Relaxed point defects in BeZnP4 (P21/c)

Each is one defect in a periodic cell, named by the atoms that it adds and removes. Nearby atoms may have rearranged, and its site needn't be the most stable one. Unless it was free, the lattice is the bulk crystal's, which may come from another functional.

Be in place of one Zn atom (Be17P64Zn15, charge -2), relaxed in r2SCAN:
96
Lattice="7.008 -6.9778 7.1545 7.008 6.9778 7.1545 -10.1298 -6.9778 7.1676" pbc="T T T"
Be 0.099 -1.739 2.806
P 1.302 0.07 2.983
P -2.825 -3.439 4.091
P -1.423 -1.772 4.359
P 2.021 0.438 5.09
Zn 2.178 -4.158 5.178
P -4.355 -3.058 5.624
P 4.186 -3.051 5.621
Zn 4.011 -0.67 5.577
P 4.192 3.925 5.626
P -0.915 -5.273 6.385
Be -0.716 -1.726 6.403
P 0.498 0.049 6.632
P 0.446 -3.549 6.69
P 4.984 -3.433 7.633
P 4.988 3.543 7.637
P -3.656 -7.013 7.674
P 4.946 -7.024 7.676
P -3.572 -3.433 7.664
P 4.942 -0.052 7.68
Be -2.427 -5.254 7.925
Be 6.161 -5.251 7.915
P 6.343 -1.715 7.941
Be 6.154 1.72 7.917
P 6.352 5.274 7.942
P -2.231 -1.714 7.952
Be -7.22 -6.293 8.744
P 1.24 -3.933 8.708
Zn 1.406 -6.312 8.76
Zn 1.406 0.671 8.762
Zn 3.25 -2.832 9.146
Zn 3.253 4.147 9.14
P -5.266 -7.355 9.193
P 3.411 -7.422 9.195
Zn -5.331 -2.858 9.159
P 3.411 -0.448 9.199
P 6.905 -5.217 9.94
Be -1.52 -8.741 9.982
P -1.694 -5.203 9.959
Be -1.501 -1.762 9.992
Be 7.089 -1.773 9.97
P 6.888 1.77 9.953
P 8.29 -3.554 10.222
P -0.294 -3.536 10.228
P 8.235 0.051 10.244
P 8.27 3.445 10.229
P -0.338 -6.927 10.264
P -0.331 0.057 10.294
P -4.407 -7.015 11.222
P 4.212 -7.038 11.213
P 4.217 -0.066 11.214
P -4.408 -10.421 11.252
P 4.177 -3.455 11.251
P -4.389 -3.441 11.272
P -3.039 -8.736 11.516
Be -3.206 -5.22 11.504
Be 5.394 -5.227 11.493
P -3.002 -1.766 11.545
P 5.572 -1.789 11.518
Be 5.377 1.757 11.498
Zn 0.635 -11.141 12.332
P 0.46 -6.544 12.279
Zn 0.627 -4.161 12.336
Zn 9.195 -4.168 12.33
P 0.471 0.439 12.311
P 9.024 0.435 12.276
Zn 2.473 -7.658 12.716
Zn 2.476 -0.683 12.714
Zn 11.032 -0.676 12.722
P 2.642 -3.063 12.781
P -2.466 -5.267 13.536
P 6.098 -5.27 13.538
P -2.454 -12.25 13.552
Be -2.281 -8.711 13.557
Be -2.258 -1.707 13.587
Be 6.273 -1.729 13.565
P -1.106 -10.537 13.826
P -1.08 -6.939 13.812
P -1.121 -3.546 13.822
P 7.454 -3.548 13.842
P 7.492 0.043 13.804
P -1.05 0.064 13.923
P 3.38 -7.027 14.83
P 3.411 -3.43 14.832
Be 4.582 -5.248 15.089
P 4.746 -1.705 15.107
P -0.308 -11.019 15.853
Zn -0.154 -6.301 15.916
P -0.327 -3.926 15.852
P 8.247 -3.927 15.864
Zn 1.656 -2.778 16.31
P 1.843 -7.438 16.369
P 5.319 -5.201 17.122
P 6.712 -3.529 17.383
P 2.643 -7.038 18.389
Be 3.812 -5.219 18.665
